Relaxed surfaces of CdIn2GeN4 (Pmn21)

Miller indices refer to the conventional cell with roughly a = 7.0 Å, b = 5.9 Å, c = 5.6 Å. A slab's termination, or an adsorbate's site, needn't be the most stable one. Unless it was free, the lattice is the bulk crystal's, which may come from another functional.

A (110) slab (6 Cd, 6 Ge, 12 In and 24 N atoms), relaxed in r2SCAN:
48
Lattice="5.5826 0 0 0 9.1344 0 0 0 27.0693" pbc="T T F"
Cd 5.418 8.35 7.347
N 3.293 8.669 7.275
N 0.609 6.339 7.68
In 2.626 6.763 7.782
N 3.402 2.381 8.413
In 5.459 2.511 8.489
Ge 2.788 0.659 8.641
N 0.904 0.699 8.723
N 3.694 5.708 9.276
Ge 5.556 5.778 9.306
N 0.618 4.059 9.703
In 2.762 3.867 9.789
N 3.388 0.031 10.347
In 5.551 8.982 10.511
N 0.507 6.909 10.728
Cd 2.787 7.046 10.92
Cd 5.56 3.186 11.741
N 3.288 3.313 11.838
In 2.767 1.224 12.025
N 0.607 1.045 12.194
In 5.555 6.352 12.737
N 3.403 6.173 12.909
Ge 2.754 4.448 13.221
N 0.896 4.515 13.307
N 3.687 0.373 13.763
Ge 5.546 0.439 13.848
N 0.611 7.85 14.16
In 2.764 7.67 14.332
N 3.398 3.843 14.875
In 5.559 3.664 15.044
N 0.497 1.575 15.232
Cd 2.768 1.701 15.328
Cd 5.578 6.976 16.149
N 3.298 7.113 16.341
In 2.759 5.041 16.558
N 0.596 4.857 16.722
In 5.553 1.021 17.28
N 3.409 0.829 17.367
Ge 2.764 8.245 17.763
N 0.903 8.314 17.793
N 3.695 4.189 18.346
Ge 5.579 4.229 18.428
In 2.668 2.377 18.58
N 0.61 2.506 18.656
In 5.417 7.259 19.287
N 3.4 7.683 19.389
Cd 2.626 5.672 19.723
N 0.502 5.354 19.794

A (010) slab (4 Cd, 4 Ge, 8 In and 16 N atoms), relaxed in r2SCAN:
32
Lattice="5.5826 0 0 0 6.9923 0 0 0 24.6552" pbc="T T F"
N 0.463 3.496 7.126
Cd 2.593 3.496 7.439
N 0.897 0 7.692
Ge 2.632 0 7.915
In 5.575 1.825 8.265
In 5.575 5.168 8.265
N 3.424 1.564 8.362
N 3.424 5.428 8.362
N 0.608 1.967 10.411
N 0.608 5.026 10.411
In 2.751 1.766 10.482
In 2.751 5.226 10.482
N 3.706 3.496 11.221
Cd 5.579 0 11.319
Ge 5.568 3.496 11.273
N 3.309 0 11.576
N 0.518 3.496 13.079
Cd 2.787 3.496 13.336
N 0.914 0 13.434
Ge 2.777 0 13.383
N 3.4 1.529 14.244
In 5.543 1.73 14.173
In 5.543 5.263 14.173
N 3.4 5.463 14.244
N 0.633 1.932 16.293
N 0.633 5.06 16.293
In 2.784 1.671 16.39
In 2.784 5.321 16.39
Ge 5.423 3.496 16.74
N 3.688 3.496 16.963
Cd 5.384 0 17.216
N 3.254 0 17.529

A (120) slab (8 Cd, 8 Ge, 16 In and 32 N atoms), relaxed in r2SCAN:
64
Lattice="5.5826 0 0 0 15.1695 0 0 0 24.6383" pbc="T T F"
N 0.904 13.338 7.288
N 3.396 15.067 7.412
In 5.467 15.127 7.532
Ge 2.649 13.448 7.573
N 0.608 3.902 7.879
In 2.624 4.292 8.091
Cd 5.444 5.958 8.182
N 3.306 6.251 8.201
N 0.484 9.886 8.205
Cd 2.626 9.938 8.481
In 5.578 11.855 8.59
N 3.413 12.142 8.559
N 0.611 1.108 9.124
In 2.755 0.957 9.229
N 3.698 2.832 9.202
Ge 5.562 2.885 9.266
Ge 2.776 6.867 9.858
In 5.571 8.829 9.949
N 0.911 6.89 9.965
N 3.422 8.605 10.101
N 0.596 12.615 10.619
In 2.752 12.809 10.597
Cd 5.564 14.791 10.798
N 3.284 14.882 10.935
N 0.512 3.511 10.962
Cd 2.79 3.613 11.204
N 3.414 5.795 11.286
In 5.572 5.576 11.38
N 0.615 9.796 11.845
In 2.766 9.557 11.921
N 3.694 11.493 11.957
Ge 5.559 11.534 12.025
Ge 2.767 0.413 12.614
N 0.903 0.453 12.682
In 5.558 2.389 12.717
N 3.406 2.151 12.793
In 2.781 6.371 13.258
N 0.623 6.151 13.352
Cd 5.581 8.333 13.435
N 3.303 8.436 13.676
N 0.493 12.234 13.704
Cd 2.773 12.325 13.84
In 5.543 14.307 14.041
N 3.387 14.501 14.019
N 0.63 3.342 14.537
In 2.78 3.118 14.69
N 3.703 5.057 14.674
Ge 5.567 5.079 14.78
N 0.907 9.114 15.437
Ge 2.77 9.061 15.372
In 5.546 10.989 15.409
N 3.402 10.839 15.514
In 2.787 0.091 16.048
N 0.621 14.974 16.079
Cd 5.418 2.008 16.157
N 3.275 2.06 16.433
N 0.515 5.695 16.437
Cd 2.653 5.989 16.456
In 5.415 7.655 16.548
N 3.399 8.044 16.759
In 2.676 11.989 17.106
Ge 5.44 13.668 17.065
N 0.605 12.049 17.226
N 3.695 13.778 17.351

A (230) slab (12 Cd, 12 Ge, 24 In and 48 N atoms), relaxed in r2SCAN:
96
Lattice="5.5826 0 0 0 24.046 0 0 0 26.2772" pbc="T T F"
N 0.632 21.322 7.27
Cd 5.429 23.338 7.307
N 3.31 23.687 7.278
In 2.639 21.724 7.425
Ge 0.017 20.399 8.739
N 3.724 20.411 8.701
Ge 2.797 0.514 8.813
N 0.914 0.544 8.909
N 3.405 2.255 8.863
N 0.605 6.327 8.917
N 0.6 18.668 8.861
In 5.462 2.363 8.954
Cd 5.419 8.365 9.026
N 3.295 8.689 9.023
In 2.621 6.721 9.092
In 2.624 18.703 9.148
N 3.69 5.38 10.341
N 0.619 3.684 10.422
Ge 5.553 5.447 10.397
N 0.517 21.346 10.355
N 3.402 23.655 10.389
In 2.765 3.465 10.483
Cd 5.549 17.41 10.537
In 5.566 23.416 10.508
Ge 2.784 9.513 10.584
Cd 2.801 21.495 10.597
N 0.901 9.537 10.667
N 3.399 11.248 10.698
In 5.458 11.359 10.792
N 0.577 15.296 10.78
N 3.313 17.569 10.82
In 2.604 15.578 10.944
N 0.494 6.263 12.026
N 3.383 8.559 12.141
Cd 5.561 2.451 12.22
Cd 2.777 6.362 12.191
N 3.693 14.33 12.215
In 5.581 20.387 12.209
In 2.784 0.46 12.278
In 5.554 8.345 12.263
N 0.618 12.647 12.278
Ge 5.556 14.413 12.26
N 0.618 0.257 12.389
N 3.285 2.559 12.392
In 2.759 12.416 12.351
Ge 2.754 18.461 12.414
N 3.417 20.202 12.368
N 0.904 18.478 12.464
N 3.695 23.338 13.813
In 5.55 5.354 13.926
N 0.494 15.211 13.885
N 3.409 17.513 13.888
N 0.626 21.614 13.909
Ge 5.545 23.354 13.863
Ge 2.765 3.356 14.018
N 3.409 5.123 13.999
In 2.763 9.424 14.014
In 5.576 17.31 14
N 0.902 3.44 14.062
N 0.591 9.21 14.137
Cd 5.569 11.407 14.086
Cd 2.77 15.318 14.057
In 2.789 21.429 14.068
N 3.285 11.507 14.251
In 5.395 2.192 15.333
N 0.522 0.201 15.457
N 3.369 2.473 15.498
In 2.666 6.41 15.485
N 0.607 6.522 15.579
N 3.692 8.233 15.61
Cd 2.757 0.36 15.741
Ge 5.575 8.256 15.693
Cd 0.01 20.32 15.68
In 5.556 14.305 15.794
In 2.774 18.4 15.769
Ge 2.762 12.322 15.88
N 0.899 12.389 15.936
N 3.411 14.085 15.855
N 0.611 18.161 15.888
N 3.308 20.469 15.922
In 5.416 23.113 17.129
In 5.413 11.049 17.185
N 0.504 9.081 17.254
Cd 2.628 9.405 17.251
In 2.671 15.407 17.323
N 3.396 11.442 17.361
N 0.614 15.515 17.414
N 3.706 17.226 17.368
N 3.392 23.148 17.416
Ge 0.005 17.256 17.464
Ge 2.808 21.417 17.538
N 0.933 21.405 17.577
In 5.43 20.092 18.852
N 0.519 18.128 18.999
Cd 2.638 18.478 18.97
N 3.423 20.494 19.007

A (210) slab (8 Cd, 8 Ge, 16 In and 32 N atoms), relaxed in r2SCAN:
64
Lattice="5.5826 0 0 0 13.6776 0 0 0 24.8225" pbc="T T F"
N 3.346 13.066 7.124
N 3.669 9.436 7.322
N 3.31 2.942 7.512
N 3.383 5.982 7.603
In 5.427 6.107 7.641
In 5.323 12.919 7.583
Cd 5.439 2.73 7.657
Ge 5.344 9.504 7.776
N 0.64 7.979 8.226
Cd 2.752 11.26 8.192
In 2.783 1.053 8.284
N 0.536 11.049 8.314
Ge 2.797 4.424 8.411
In 2.768 7.855 8.357
N 0.915 4.529 8.489
N 0.651 0.882 8.62
N 3.403 4.436 10.222
N 3.708 0.809 10.295
Ge 5.554 0.884 10.391
In 5.552 4.298 10.452
Cd 5.552 7.805 10.532
N 3.293 7.99 10.497
N 3.402 11.051 10.543
In 5.548 11.201 10.46
N 0.53 2.415 11.3
Cd 2.802 2.568 11.347
N 0.635 13.055 11.267
In 2.777 6.1 11.398
Ge 2.77 9.534 11.407
In 2.79 12.935 11.407
N 0.906 9.596 11.488
N 0.623 5.971 11.645
N 3.414 9.494 13.177
N 3.697 5.868 13.334
In 5.582 2.53 13.415
Ge 5.561 5.93 13.416
In 5.568 9.365 13.424
Cd 0.01 12.897 13.476
N 3.322 13.05 13.522
N 3.426 2.41 13.556
N 0.611 4.414 14.279
N 0.502 7.475 14.325
Cd 2.761 7.66 14.29
Ge 2.762 0.903 14.432
In 2.757 4.264 14.363
In 2.761 11.167 14.37
N 0.917 0.978 14.527
N 0.612 11.028 14.601
N 3.442 0.906 16.202
N 3.707 10.936 16.333
Ge 0.006 11.041 16.412
In 5.574 0.735 16.539
N 3.328 4.416 16.509
In 5.56 7.609 16.466
Cd 5.544 4.205 16.63
N 3.431 7.486 16.597
Ge 2.552 5.961 17.047
In 2.532 2.545 17.239
In 2.635 9.358 17.181
N 0.592 9.483 17.219
Cd 2.648 12.735 17.166
N 0.518 12.523 17.31
N 0.877 6.028 17.5
N 0.555 2.399 17.698
